Relaxed surfaces of AsBiO3 (Pna21)

Miller indices refer to the conventional cell with roughly a = 5.5 Å, b = 12.3 Å, c = 4.9 Å. A slab's termination, or an adsorbate's site, needn't be the most stable one. Unless it was free, the lattice is the bulk crystal's, which may come from another functional.

A (010) slab (4 As, 4 Bi and 12 O atoms), relaxed in r2SCAN:
20
Lattice="4.9012 0 0 0 5.4114 0 0 0 25.7182" pbc="T T F"
O 3.414 2.261 7.364
O 2.48 4.814 7.753
Bi 4.372 0.419 7.895
As 2.655 3.256 8.593
O 4.122 3.88 9.426
O 4.318 1.13 9.905
As 3.168 0.506 11.172
Bi 0.221 3.135 11.251
O 3.413 2.07 12.052
O 4.281 4.914 12.08
O 1.83 0.497 13.638
O 0.963 3.341 13.667
Bi 2.672 2.276 14.467
As 0.718 4.905 14.546
O 1.868 4.281 15.814
O 1.671 1.532 16.293
As 0.205 2.155 17.125
Bi 1.922 4.992 17.824
O 0.03 0.598 17.965
O 0.963 3.15 18.354

A (021) slab (12 As, 12 Bi and 36 O atoms), relaxed in r2SCAN with the first 24 atoms held:
60
Lattice="5.4114 0 0 0 16.1992 0 0 0 28.0616" pbc="T T F"
O 1.211 8.447 11.568
As 4.875 14.394 11.552
O 0.498 13.003 11.811
O 2.08 10.729 12.083
O 4.914 10.215 12.77
Bi 3.131 9.074 13.027
Bi 2.281 13.06 12.979
O 4.786 3.945 13.083
O 4.2 14.635 13.193
As 2.169 0.51 13.311
As 3.242 4.812 13.503
O 1.494 15.064 13.519
O 2.208 3.42 13.762
O 0.626 1.146 14.034
O 3.204 0.633 14.721
Bi 0.425 3.478 14.93
O 3.331 10.562 15.034
Bi 4.986 15.691 14.979
O 3.917 5.052 15.144
As 0.537 7.127 15.262
O 1.211 5.482 15.47
As 4.875 11.428 15.454
O 0.498 10.037 15.713
O 2.08 7.763 15.985
O 3.293 0.769 6.844
As 4.842 1.493 7.295
O 0.409 0.035 7.534
Bi 2.262 0.063 8.522
O 4.23 1.629 9.015
O 4.82 6.969 9.223
As 2.253 3.567 9.357
O 1.592 1.851 9.513
As 3.309 7.79 9.638
O 2.301 6.355 9.888
O 0.691 4.095 10.127
Bi 5.026 2.389 10.828
O 3.241 3.577 10.826
Bi 0.469 6.4 10.924
O 3.34 13.566 11.199
As 0.553 10.081 11.322
O 3.897 8.006 11.355
O 4.936 7.211 16.726
Bi 3.139 6.035 16.815
Bi 2.29 9.969 16.789
O 4.541 0.893 17.22
O 4.218 11.614 17.177
As 2.986 1.732 17.478
As 2.177 13.681 17.504
O 1.517 12.012 17.7
O 1.955 0.35 17.814
O 0.628 14.266 18.304
As 0.193 4.031 18.87
Bi 5.007 12.478 18.903
O 3.251 13.735 18.906
Bi 0.193 0.396 18.97
O 3.51 2.038 19.21
O 1.734 4.817 19.32
O 0.814 2.472 19.527
O 4.593 4.53 20.227
Bi 2.777 3.465 20.562

A (031) slab (16 As, 16 Bi and 48 O atoms), relaxed in r2SCAN with the first 48 atoms held:
80
Lattice="5.4114 0 0 0 19.5582 0 0 0 31.5882" pbc="T T F"
Bi 0.425 5.361 12.179
Bi 2.281 15.14 12.179
O 3.917 6.861 12.702
O 4.2 16.64 12.702
O 1.211 7.217 13.107
O 1.494 16.996 13.107
As 0.537 8.871 13.232
As 2.169 18.65 13.232
O 4.786 2.503 13.694
O 3.331 12.282 13.694
O 2.08 9.35 14.067
O 0.626 19.129 14.067
O 2.208 1.853 14.254
As 3.242 3.268 14.278
O 0.498 11.632 14.254
As 4.875 13.047 14.278
O 4.914 8.709 14.638
O 3.204 18.489 14.638
Bi 3.131 7.54 14.663
Bi 4.986 17.319 14.663
Bi 0.425 1.677 15.41
Bi 2.281 11.456 15.41
O 3.917 3.176 15.934
O 4.2 12.956 15.934
O 1.211 3.532 16.339
O 1.494 13.311 16.339
As 0.537 5.186 16.464
As 2.169 14.965 16.464
O 3.331 8.598 16.926
O 4.786 18.377 16.926
O 2.08 5.665 17.299
O 0.626 15.444 17.299
O 0.498 7.948 17.486
As 4.875 9.363 17.51
O 2.208 17.727 17.486
As 3.242 19.142 17.51
Bi 3.131 3.855 17.894
O 4.914 5.025 17.87
Bi 4.986 13.635 17.894
O 3.204 14.804 17.87
Bi 2.281 7.771 18.642
Bi 0.425 17.55 18.642
O 4.2 9.271 19.165
O 3.917 19.05 19.165
O 1.494 9.627 19.571
O 1.211 19.406 19.571
As 0.537 1.501 19.696
As 2.169 11.28 19.696
O 3.268 0.749 6.968
O 0.392 19.444 7.46
As 4.811 1.347 7.586
Bi 2.235 19.249 8.453
O 4.203 1.066 9.281
O 1.555 1.196 9.813
As 2.203 2.914 10.04
O 4.802 6.088 10.498
O 3.301 15.868 10.492
O 0.656 3.239 10.929
As 3.3 6.866 10.995
As 4.841 16.588 11.004
O 2.248 5.454 11.096
Bi 4.984 1.434 11.239
O 0.435 15.148 11.154
O 3.213 2.607 11.457
O 4.632 14.7 20.298
O 2.103 2.053 20.371
O 0.611 11.735 20.551
O 2.048 14.005 20.764
As 3.065 15.436 20.756
Bi 3.122 0.289 21.005
Bi 4.993 9.906 20.994
O 3.191 11.051 21.134
O 4.988 1.332 21.157
Bi 0.283 13.831 21.907
O 3.606 15.335 22.502
As 0.292 17.38 22.599
O 0.916 15.703 22.876
O 1.838 18.027 23.209
O 4.704 17.537 24.042
Bi 2.882 16.447 24.14
